Relaxed crystal structures

Na2SnSe3 (C2/m), relaxed in r2SCAN:
{"group": "C2/m", "cell": {"a": 6.989, "b": 12.12, "c": 7.334, "beta": 108.64}, "sites": [["Sn", "4g", 0, 0.168, 0], ["Na", "2b", 0, 0.5, 0], ["Na", "2c", 0, 0, 0.5], ["Na", "4h", 0, 0.6586, 0.5], ["Se", "4i", 0.2138, 0, 0.2225], ["Se", "8j", 0.2568, 0.319, 0.2241]]}

Na2La2SnSe5 (Cm), relaxed in r2SCAN+rVV10:
{"group": "Cm", "cell": {"a": 14.131, "b": 4.322, "c": 10.549, "beta": 119.39}, "sites": [["Sn", "2a", 0, 0, 0], ["La", "2a", 0.1921, 0, 0.7914], ["Na", "2a", 0.3942, 0, 0.5908], ["La", "2a", 0.5898, 0, 0.3835], ["Na", "2a", 0.7918, 0, 0.1936], ["Se", "2a", -0.0028, 0, 0.4899], ["Se", "2a", 0.1863, 0, 0.2846], ["Se", "2a", 0.3962, 0, 0.0865], ["Se", "2a", 0.5977, 0, 0.8893], ["Se", "2a", 0.7847, 0, 0.6848]]}

Na2ThSnSe4 (P2/m), relaxed in r2SCAN+rVV10:
{"group": "P2/m", "cell": {"a": 7.461, "b": 4.273, "c": 7.19, "beta": 109.44}, "sites": [["Th", "1a", 0, 0, 0], ["Sn", "1e", 0.5, 0.5, 0], ["Na", "1f", 0, 0.5, 0.5], ["Na", "1g", 0.5, 0, 0.5], ["Se", "2m", 0.7574, 0, 0.2382], ["Se", "2n", 0.2392, 0.5, 0.2381]]}

Na2La2SnSe5 (C2/m), relaxed in r2SCAN+rVV10:
{"group": "C2/m", "cell": {"a": 7.486, "b": 21.684, "c": 7.32, "beta": 110.2}, "sites": [["Sn", "2a", 0, 0, 0], ["Sn", "2d", 0, 0.5, 0.5], ["La", "4g", 0, 0.1991, 0], ["La", "4g", 0, 0.4003, 0], ["Na", "4h", 0, 0.0994, 0.5], ["Na", "4h", 0, 0.2983, 0.5], ["Se", "4i", 0.7444, 0, 0.2465], ["Se", "8j", 0.7479, 0.2002, 0.2417], ["Se", "8j", 0.7504, 0.4003, 0.2456]]}

Na4SnSe4 (P-43m), relaxed in r2SCAN+rVV10:
{"group": "P-43m", "cell": {"a": 6.357}, "sites": [["Sn", "1a", 0, 0, 0], ["Na", "1b", 0.5, 0.5, 0.5], ["Na", "3c", 0, 0.5, 0.5], ["Se", "4e", 0.2322, 0.2322, 0.2322]]}

Na4SnSe4 (P-42m), relaxed in r2SCAN+rVV10:
{"group": "P-42m", "cell": {"a": 6.49, "c": 6.585}, "sites": [["Sn", "1a", 0, 0, 0], ["Na", "1c", 0, 0, 0.5], ["Na", "1d", 0.5, 0.5, 0], ["Na", "2f", 0.5, 0, 0.5], ["Se", "4n", 0.2269, 0.2269, 0.2247]]}

Na2La2SnSe5 (C2/m), relaxed in r2SCAN+rVV10:
{"group": "C2/m", "cell": {"a": 7.409, "b": 21.483, "c": 7.463, "beta": 110.36}, "sites": [["Sn", "2a", 0, 0, 0], ["Sn", "2d", 0, 0.5, 0.5], ["Na", "4g", 0, 0.2006, 0], ["La", "4g", 0, 0.3987, 0], ["Na", "4h", 0, 0.0982, 0.5], ["La", "4h", 0, 0.2992, 0.5], ["Se", "4i", 0.7446, 0, 0.2419], ["Se", "8j", 0.7461, 0.2, 0.2567], ["Se", "8j", 0.7568, 0.3998, 0.2481]]}

Na2La2SnSe5 (C2/m), relaxed in r2SCAN+rVV10:
{"group": "C2/m", "cell": {"a": 30.64, "b": 4.325, "c": 8.479, "beta": 96.91}, "sites": [["Sn", "4i", 0.003, 0, 0.2365], ["Na", "4i", 0.0991, 0.5, 0.0436], ["La", "4i", 0.0993, 0.5, 0.538], ["Na", "4i", 0.2004, 0, 0.347], ["La", "4i", 0.2002, 0, 0.8463], ["Se", "2b", 0, 0.5, 0], ["Se", "2d", 0, 0.5, 0.5], ["Se", "4i", 0.0978, 0, 0.2941], ["Se", "4i", 0.1018, 0, 0.7871], ["Se", "4i", 0.2011, 0.5, 0.0932], ["Se", "4i", 0.1983, 0.5, 0.5996]]}
